Relaxed surfaces of Hf10Ga3Sb3 (Fmm2)

Miller indices refer to the conventional cell with roughly a = 5.5 Å, b = 15.4 Å, c = 15.4 Å. A slab's termination, or an adsorbate's site, needn't be the most stable one. Unless it was free, the lattice is the bulk crystal's, which may come from another functional.

A (001) slab (6 Ga, 20 Hf and 6 Sb atoms), relaxed in r2SCAN with the first 11 atoms held:
32
Lattice="5.4973 0 0 2.7486 7.7037 0 0 0 28.6913" pbc="T T F"
Hf 5.497 1.595 12.337
Hf 2.749 6.108 12.337
Sb 2.749 0 12.686
Hf 2.749 2.784 13.537
Hf 5.497 4.92 13.537
Sb 5.497 2.537 15.154
Sb 2.749 5.167 15.154
Hf 1.392 0 15.255
Hf 4.106 0 15.255
Hf 2.749 2.702 16.754
Hf 5.497 5.001 16.754
Sb 2.749 2.566 7.452
Sb 5.497 5.138 7.452
Hf 1.4 0 7.786
Hf 4.097 0 7.786
Hf 5.497 2.682 8.991
Hf 2.749 5.022 8.991
Ga 0 0 10.093
Hf 2.749 1.584 10.282
Hf 5.497 6.12 10.282
Ga 1.374 3.852 11.258
Ga 4.123 3.852 11.258
Ga 2.749 0 17.701
Hf 5.497 1.543 17.966
Hf 2.749 6.161 17.966
Ga 1.374 3.852 18.867
Ga 4.123 3.852 18.867
Hf 2.749 1.688 20.018
Hf 5.497 6.016 20.018
Sb 0 0 20.63
Hf 5.497 3.129 21.126
Hf 2.749 4.575 21.126

A (111) slab (9 Ga, 30 Hf and 9 Sb atoms), relaxed in r2SCAN with the first 16 atoms held:
48
Lattice="8.1328 0 0 0.929 8.1265 0 0 0 28.9339" pbc="T T F"
Hf 7.021 2.208 12.405
Sb 4.406 6.415 12.827
Hf 1.955 0.721 13.067
Ga 8.454 7.664 13.239
Hf 4.03 3.582 13.293
Hf 7.021 5.215 13.414
Sb 1.154 3.452 13.681
Hf 4.983 0.453 14.124
Hf 1.955 6 14.84
Ga 5.854 2.915 15.281
Hf 8.03 1.154 15.513
Hf 3.113 2.769 15.715
Ga 7.525 6.84 15.691
Hf 4.983 5.577 15.844
Sb 3.477 8.085 16.117
Hf 8.03 4.179 16.529
Hf 0.647 3.791 7.807
Sb 6.235 8 7.933
Ga 1.219 1.191 8.328
Hf 6.119 5.131 8.287
Hf 3.802 2.319 8.37
Sb 3.061 5.117 8.568
Hf 8.847 6.861 8.634
Hf 6.772 2.139 9.24
Hf 3.809 7.633 9.806
Ga 7.696 4.563 10.434
Hf 1.768 2.822 10.652
Hf 4.929 4.4 10.746
Ga 0.322 0.375 10.806
Hf 6.814 7.212 10.928
Sb 4.379 1.571 11.257
Hf 1.765 5.839 11.597
Hf 5.146 0.533 17.328
Sb 2.558 4.79 17.689
Hf 1.049 7.219 17.978
Ga 6.613 5.998 18.144
Hf 2.142 1.942 18.264
Hf 5.147 3.583 18.287
Sb 7.429 1.831 18.472
Hf 4.074 6.91 19.153
Hf 8.311 4.28 19.758
Ga 4.052 1.287 20.093
Hf 7.149 7.607 20.343
Hf 3.183 3.918 20.614
Ga 5.724 5.18 20.641
Hf 0.94 1.25 20.741
Sb 1.686 6.495 20.986
Hf 6.234 2.549 21.163

A (010) slab (6 Ga, 20 Hf and 6 Sb atoms), relaxed in r2SCAN with the first 11 atoms held:
32
Lattice="5.4973 0 0 2.7486 7.6542 0 0 0 28.8216" pbc="T T F"
Hf 5.497 2.767 12.032
Hf 2.749 4.826 12.022
Hf 1.392 0.089 13.618
Hf 4.106 0.089 13.618
Ga 2.749 2.514 13.618
Sb 5.497 5.174 13.618
Hf 5.497 2.767 15.204
Hf 2.749 4.826 15.213
Sb 2.749 7.643 16.154
Hf 2.749 1.588 16.32
Hf 5.497 6.026 16.402
Hf 2.749 3.113 7.591
Hf 5.497 4.531 7.594
Sb 2.749 0.01 8.151
Hf 5.497 1.679 8.642
Hf 2.749 5.949 8.628
Ga 1.371 3.815 9.856
Ga 4.126 3.815 9.856
Hf 5.497 6.084 10.792
Hf 2.749 1.56 10.869
Sb 2.749 7.63 11.051
Ga 1.38 3.804 17.516
Ga 4.118 3.804 17.516
Hf 5.497 1.596 18.604
Hf 2.749 6.029 18.558
Sb 5.497 7.641 18.726
Hf 2.749 2.741 19.847
Hf 5.497 4.87 19.838
Hf 1.32 0.063 21.147
Hf 4.178 0.063 21.147
Ga 5.497 2.464 21.223
Sb 2.749 5.137 21.407

A (011) slab (6 Ga, 20 Hf and 6 Sb atoms), relaxed in r2SCAN with the first 12 atoms held:
32
Lattice="5.4973 0 0 0 10.8598 0 0 0 25.1404" pbc="T T F"
Hf 2.749 2.272 10.706
Hf 0 8.47 10.744
Sb 0 3.588 11.678
Ga 2.749 7.167 11.682
Hf 0 0.757 12.211
Hf 2.749 9.928 12.197
Hf 2.749 4.597 12.93
Hf 0 6.22 12.979
Sb 2.749 1.721 13.532
Sb 0 9.042 13.569
Hf 2.749 7.664 14.446
Hf 0 2.966 14.55
Hf 2.749 0.692 7.742
Hf 0 10.144 7.718
Sb 2.749 3.546 8.02
Sb 0 7.296 8.001
Hf 0 2.22 8.912
Hf 2.749 8.498 8.973
Hf 1.387 5.446 9.898
Hf 4.111 5.446 9.898
Ga 1.374 10.8 9.974
Ga 4.123 10.8 9.974
Ga 1.368 5.346 15.218
Ga 4.129 5.346 15.218
Hf 1.364 10.83 15.438
Hf 4.133 10.83 15.438
Hf 2.749 3.073 16.338
Hf 0 7.632 16.283
Ga 0 1.817 17.045
Sb 2.749 8.868 17.186
Hf 0 4.504 17.443
Hf 2.749 6.026 17.466

A (100) slab (12 Ga, 40 Hf and 12 Sb atoms), relaxed in r2SCAN:
64
Lattice="10.8598 0 0 0.0701 10.8595 0 0 0 25.9946" pbc="T T F"
Hf 0.247 10.666 7.594
Ga 5.376 0.003 7.668
Sb 9.092 1.809 8.605
Sb 3.612 3.654 8.711
Sb 7.292 7.234 8.748
Hf 7.832 10.105 8.9
Hf 3.021 0.74 8.95
Hf 6.241 2.303 8.975
Hf 10.161 7.952 9.046
Hf 4.632 8.589 8.985
Hf 0.818 3.003 9.072
Hf 8.496 4.568 9.142
Hf 2.359 6.326 9.098
Ga 1.874 9.039 9.067
Hf 5.492 5.388 9.998
Ga 10.864 5.456 10.128
Hf 0.005 0.008 10.216
Ga 5.416 0.016 10.315
Hf 7.724 0.928 11.59
Hf 4.65 2.413 11.605
Hf 9.997 3.144 11.602
Ga 7.201 3.681 11.562
Hf 2.323 4.622 11.608
Hf 8.511 6.229 11.616
Hf 6.299 8.533 11.619
Sb 1.803 1.774 11.689
Sb 3.751 7.152 11.679
Hf 0.891 7.761 11.656
Sb 9.106 9.12 11.682
Hf 3.174 9.983 11.657
Ga 5.417 0.022 13.001
Hf 5.556 5.341 12.952
Ga 10.882 5.452 12.993
Hf 0.161 10.771 13.043
Sb 9.146 1.722 14.315
Hf 6.285 2.332 14.339
Sb 3.641 3.69 14.312
Hf 8.568 4.553 14.338
Sb 7.268 7.204 14.306
Hf 3.046 0.799 14.379
Hf 0.834 3.103 14.376
Hf 2.329 6.358 14.404
Hf 10.115 7.843 14.39
Hf 4.602 8.573 14.393
Ga 1.806 9.111 14.433
Hf 7.788 10.052 14.387
Ga 10.881 5.446 15.679
Hf 5.47 5.437 15.778
Ga 5.399 0.026 15.866
Hf 0.097 10.818 15.997
Hf 7.754 0.896 16.896
Hf 4.696 2.523 16.949
Ga 7.269 3.609 16.928
Hf 6.283 8.433 16.923
Hf 3.101 9.998 16.852
Hf 10.027 3.159 17.01
Hf 8.486 6.17 17.044
Hf 0.846 7.732 17.02
Hf 2.367 4.675 17.095
Sb 1.827 1.804 17.247
Sb 9.077 9.084 17.284
Sb 3.697 7.239 17.39
Ga 10.841 5.433 18.326
Hf 5.642 5.236 18.4
